Relaxed crystal structures

Na2FeO3 (Cmc21), relaxed in r2SCAN+U:
{"group": "Cmc2_1", "cell": {"a": 11.503, "b": 5.73, "c": 5}, "sites": [["Na", "8b", 0.1669, 0.3179, 0], ["Fe", "4a", 0, 0.1714, 0.5324], ["O", "8b", 0.1399, 0.2794, 0.477], ["O", "4a", 0, 0.1311, 0.8964]]}
